Relaxed crystal structures

Y3ScO6 (Ibca), relaxed in r2SCAN:
{"group": "Ibca", "cell": {"a": 10.396, "b": 10.422, "c": 10.446}, "sites": [["Y", "8b", 0.25, 0.25, 0.25], ["Sc", "8c", 0.9672, 0, 0.25], ["Y", "8d", 0.25, 0.9706, 0], ["Y", "8e", 0, 0.25, 0.9677], ["O", "16f", 0.3957, 0.1442, 0.3757], ["O", "16f", 0.3855, 0.3965, 0.1558], ["O", "16f", 0.1511, 0.3797, 0.3885]]}
